Relaxed structures: C2/c ZnSiO3(110) on Fm-3m HfO2(111)

2 cells of ZnSiO3(110) on 6 of HfO2(111), with [1-12] along [10-1]; the film is strained by +1.1% and −4.0% in the plane and +1.2% along its normal. The learned potential PET-MAD placed the film on the substrate, for up to three pairs of terminations. DFT then relaxed up to 6 Å on each side of the interface, with the rest of the substrate held and the rest of the film rigid, and the same atoms of each slab alone.

The strained slab of C2/c ZnSiO3(110) alone (72 O, 24 Si and 24 Zn atoms), relaxed in r2SCAN+rVV10:
120
Lattice="-7.1247 0 0 1.7812 -9.2553 0 0 0 33.6" pbc="T T F"
O -4.969 -8.386 7.223
O -2.298 -3.759 7.223
O -0.231 -6.926 7.651
O -4.684 -2.298 7.651
Zn -1.244 -5.205 7.83
Zn -5.697 -0.577 7.83
Si 1.133 -7.656 8.183
Si -3.32 -3.029 8.183
O -2.614 -6.294 8.723
O 0.058 -1.666 8.723
Zn -1.528 -7.875 8.896
Zn -5.98 -3.247 8.896
O 0.359 -8.807 9.204
O -5.257 -6.576 9.18
O -4.094 -4.179 9.204
O -2.585 -1.948 9.181
O -2.979 -9.039 9.451
O -0.308 -4.411 9.451
Si -3.882 -5.798 9.554
Si -1.21 -1.17 9.554
O -0.436 -6.532 11.021
Si -0.25 -4.895 10.987
O -4.889 -1.904 11.021
Si -4.703 -0.267 10.987
O -3.667 -6.053 11.138
O -0.996 -1.425 11.138
O -1.443 -9.005 11.488
O -5.896 -4.378 11.488
Zn -4.922 -7.159 12.025
Zn -2.25 -2.531 12.025
O -3.967 -8.924 12.072
Si -0.738 -7.693 12.15
O -1.295 -4.296 12.072
Si -5.191 -3.066 12.15
O 0.693 -8.101 12.742
O -3.76 -3.474 12.742
Zn -2.876 -5.29 12.865
Zn -0.204 -0.662 12.865
O -1.73 -7.085 13.279
O -6.183 -2.458 13.279
O -4.258 -6.435 13.821
O -1.587 -1.807 13.821
Zn -3.115 -8.229 14.234
Zn -0.444 -3.602 14.234
O 0.464 -5.412 14.411
O -3.989 -0.784 14.411
O -2.039 -4.63 14.913
O -6.492 -0.002 14.913
Si -5.237 -5.872 14.991
Si -2.565 -1.244 14.991
Zn -1.065 -6.368 15.068
Zn -5.518 -1.741 15.068
O -0.062 -9.223 15.706
O -4.515 -4.596 15.706
O -2.375 -7.393 16.017
O 0.296 -2.766 16.017
Si 1.445 -8.709 16.091
O -5.543 -7.079 16.057
Si -3.008 -4.081 16.091
O -2.871 -2.451 16.057
Si -2.075 -7.925 17.51
O 0.462 -4.927 17.544
Si 0.597 -3.297 17.51
O -3.991 -0.299 17.544
O 1.745 -9.241 17.584
O -2.708 -4.613 17.584
O -0.567 -7.409 17.894
O -5.021 -2.781 17.894
Zn -4.017 -5.639 18.533
Zn -1.345 -1.011 18.533
Si 0.155 -6.134 18.61
Si -4.298 -1.506 18.61
O -3.042 -7.377 18.69
O -0.371 -2.749 18.69
O -5.546 -6.596 19.189
O -2.875 -1.968 19.189
Zn -4.642 -8.405 19.366
Zn -1.97 -3.778 19.366
O -0.824 -5.573 19.779
O -5.277 -0.945 19.779
O -3.353 -4.922 20.322
O -0.681 -0.295 20.322
Zn -2.21 -6.717 20.734
Zn -6.663 -2.089 20.734
O -1.302 -8.527 20.912
O -5.755 -3.899 20.912
Si 0.135 -8.94 21.472
O -3.78 -7.715 21.518
Si -4.318 -4.312 21.472
O -1.109 -3.088 21.518
Zn -0.152 -4.852 21.584
Zn -4.605 -0.224 21.584
O 0.84 -7.622 22.119
O -3.614 -2.994 22.119
O -1.41 -5.954 22.467
O -5.863 -1.326 22.467
Si -4.805 -7.114 22.619
O -4.594 -5.48 22.599
Si -2.133 -2.486 22.619
O -1.922 -0.853 22.599
Si -1.182 -6.215 24.049
Si -5.635 -1.588 24.049
O -4.745 -7.608 24.149
O -2.073 -2.98 24.149
O -0.964 -7.833 24.395
O 0.198 -5.438 24.411
O -5.417 -3.205 24.395
O -4.255 -0.811 24.411
Zn 0.93 -8.763 24.723
Zn -3.523 -4.136 24.723
O -2.439 -5.718 24.896
O -6.892 -1.091 24.896
Si -1.736 -8.987 25.41
Si -6.189 -4.359 25.41
Zn -3.815 -6.822 25.765
Zn -1.143 -2.194 25.765
O -4.827 -5.088 25.945
O -2.155 -0.461 25.945
O -2.757 -8.265 26.374
O -0.085 -3.637 26.374
